Relaxed structures from a DFT study of one Xe atom on free-standing monolayer h-BN with a six-atom hole (one ring) whose 6 rim atoms each carry one H

They can include metastable forms, forms that only their symmetry keeps from distorting, and reference structures, such as a clean host or a free molecule. Many lattices were held, and may come from another functional. Learned potentials proposed many of the starting structures, and made any amorphous part.

A sheet (33 B, 6 H, 33 N and 1 Xe atoms), relaxed in r2SCAN+rVV10:
73
Lattice="14.9898 0 0 -7.4949 12.9816 0 0 0 14" pbc="T T F"
H 1.477 0.863 5.139
N 3.737 0.729 5.179
N 6.235 0.723 5.244
B 4.99 1.447 5.222
B 2.513 1.46 5.184
N 2.492 2.885 5.242
N -4.958 11.509 5.208
N -2.504 11.54 5.247
H -5.829 12.012 5.187
B -3.754 12.258 5.205
N 8.727 0.723 5.332
B 7.481 1.444 5.294
H -0.014 1.94 5.297
N -0.014 2.946 5.311
N 4.986 2.887 5.254
N 7.481 2.886 5.309
B -1.264 3.614 5.347
B 1.236 3.614 5.288
B 3.74 3.611 5.268
B 6.234 3.608 5.295
B 8.727 3.608 5.339
N 6.232 5.048 5.324
N 8.729 5.049 5.346
N 1.238 5.056 5.317
N 3.736 5.05 5.309
B -0.014 5.773 5.339
B 2.485 5.773 5.323
B 4.983 5.77 5.329
B 7.481 5.768 5.341
N -2.512 7.213 5.344
N -0.014 7.214 5.345
N 2.483 7.213 5.346
N 7.481 7.209 5.35
N 9.979 7.21 5.34
B -3.76 7.932 5.329
B -1.263 7.934 5.337
B 1.234 7.934 5.347
B 8.73 7.927 5.337
N -3.757 9.37 5.297
N -1.262 9.376 5.317
N 1.233 9.375 5.349
N 8.726 9.371 5.316
B -5.005 10.093 5.274
B -2.51 10.096 5.286
B -0.014 10.097 5.325
B 7.481 10.065 5.344
H 7.481 11.262 5.345
N -0.014 11.54 5.309
B -1.26 12.261 5.264
B 1.232 12.261 5.335
N 11.225 0.729 5.388
H 13.485 0.862 5.417
B 9.972 1.446 5.36
B 12.449 1.46 5.393
N 9.976 2.887 5.357
N 12.47 2.885 5.37
B 11.222 3.611 5.363
N -1.267 5.056 5.351
N 11.226 5.051 5.358
B -2.514 5.773 5.354
B 9.978 5.77 5.35
N 4.982 7.21 5.353
B 3.731 7.931 5.357
B 6.231 7.926 5.358
N 3.729 9.369 5.372
N 6.236 9.371 5.371
B 2.481 10.096 5.363
B 4.976 10.093 5.387
N 2.476 11.539 5.366
N 4.929 11.509 5.411
H 5.8 12.012 5.425
B 3.725 12.258 5.391
Xe 4.908 0.674 8.861

A sheet (33 B, 6 H, 33 N and 1 Xe atoms), relaxed in r2SCAN+rVV10:
73
Lattice="14.9898 0 0 -7.4949 12.9816 0 0 0 14" pbc="T T F"
H 7.491 11.248 5.439
H 13.487 0.864 5.49
H 5.807 12.008 5.546
N 11.231 0.725 5.635
H 1.484 0.859 5.636
B 12.454 1.458 5.597
N 6.242 9.365 5.615
N 8.733 9.366 5.65
B 4.983 10.088 5.617
B 7.488 10.058 5.565
N 4.936 11.505 5.582
B 3.732 12.254 5.627
N 3.743 0.724 5.726
N 8.734 0.719 5.725
B 4.996 1.442 5.75
B 7.488 1.44 5.747
B 9.979 1.442 5.697
B 2.519 1.456 5.698
H -0.008 1.935 5.71
N -0.008 2.941 5.72
N 2.498 2.881 5.731
N 9.983 2.883 5.719
N 12.476 2.881 5.673
B -1.258 3.61 5.705
B 1.242 3.61 5.73
B 3.746 3.607 5.75
B 8.734 3.604 5.741
B 11.228 3.607 5.713
N 6.239 5.045 5.75
N 8.736 5.045 5.743
N 11.232 5.047 5.736
N -1.26 5.052 5.73
N 1.245 5.052 5.741
B -2.507 5.769 5.736
B -0.008 5.769 5.74
B 2.492 5.769 5.743
B 4.99 5.766 5.741
B 7.487 5.764 5.736
B 9.985 5.766 5.739
N -2.506 7.209 5.742
N -0.007 7.21 5.746
N 2.491 7.209 5.733
N 4.989 7.206 5.714
N 7.487 7.205 5.707
N 9.986 7.206 5.73
B -3.753 7.928 5.73
B -1.256 7.93 5.744
B 1.241 7.93 5.736
B 3.738 7.928 5.707
B 6.238 7.922 5.682
B 8.737 7.922 5.699
N -3.751 9.366 5.719
N -1.255 9.372 5.744
N 1.241 9.372 5.727
N 3.736 9.366 5.673
B -4.998 10.088 5.686
B -2.504 10.092 5.734
B -0.007 10.093 5.737
B 2.489 10.092 5.692
N -4.953 11.505 5.7
N -2.498 11.535 5.737
N -0.007 11.536 5.737
N 2.483 11.536 5.679
H -5.824 12.008 5.684
B -3.748 12.254 5.721
B -1.254 12.257 5.744
B 1.239 12.257 5.715
N 6.241 0.719 5.753
N 4.992 2.883 5.758
N 7.487 2.882 5.753
B 6.24 3.604 5.757
N 3.742 5.047 5.75
Xe 7.308 12.795 8.561

A sheet (33 B, 6 H, 33 N and 1 Xe atoms), relaxed in r2SCAN+rVV10:
73
Lattice="14.9898 0 0 -7.4949 12.9816 0 0 0 14" pbc="T T F"
Xe 0.194 0.08 5.432
N 6.256 0.728 8.283
N 8.75 0.728 8.251
N 11.248 0.734 8.282
B 7.503 1.449 8.263
B 5.012 1.451 8.32
B 9.995 1.451 8.263
B 12.471 1.464 8.339
N 5.008 2.892 8.307
N 7.503 2.891 8.263
N 9.999 2.892 8.266
N 12.493 2.89 8.319
B -1.241 3.619 8.331
B 3.762 3.616 8.323
B 6.256 3.613 8.278
B 8.75 3.613 8.261
B 11.245 3.616 8.283
N -1.244 5.061 8.299
N 1.261 5.061 8.314
N 3.758 5.056 8.292
N 6.255 5.054 8.271
N 8.752 5.054 8.263
N 11.249 5.055 8.274
B -2.491 5.778 8.28
B 0.009 5.778 8.294
B 2.508 5.778 8.293
B 5.006 5.775 8.275
B 7.504 5.773 8.268
B 10.001 5.775 8.269
N -2.49 7.218 8.272
N 0.009 7.219 8.27
N 2.506 7.218 8.271
N 5.005 7.215 8.268
N 7.503 7.214 8.278
N 10.002 7.215 8.278
B -3.737 7.937 8.283
B -1.24 7.939 8.268
B 1.257 7.939 8.264
B 3.754 7.937 8.267
B 6.254 7.932 8.279
B 8.753 7.931 8.294
N -3.735 9.375 8.304
N -1.239 9.38 8.268
N 1.256 9.38 8.253
N 3.752 9.375 8.263
N 6.259 9.375 8.299
N 8.748 9.375 8.335
B -4.982 10.098 8.342
B -2.488 10.101 8.294
B 0.008 10.102 8.259
B 2.505 10.101 8.254
B 4.999 10.098 8.274
N -2.482 11.544 8.312
N 0.008 11.545 8.26
N 2.499 11.544 8.253
N 4.954 11.515 8.258
H 5.825 12.018 8.264
B -1.238 12.266 8.285
B 1.255 12.266 8.253
B 3.749 12.263 8.264
N 3.76 0.734 8.379
H 13.504 0.866 8.414
B 2.538 1.466 8.445
H 0.009 1.945 8.391
N 2.515 2.89 8.379
N 0.009 2.951 8.368
B 1.259 3.62 8.358
B 7.503 10.069 8.359
H 7.501 11.262 8.441
N -4.935 11.515 8.381
H -5.806 12.018 8.408
B -3.731 12.263 8.362
H 1.507 0.871 8.568
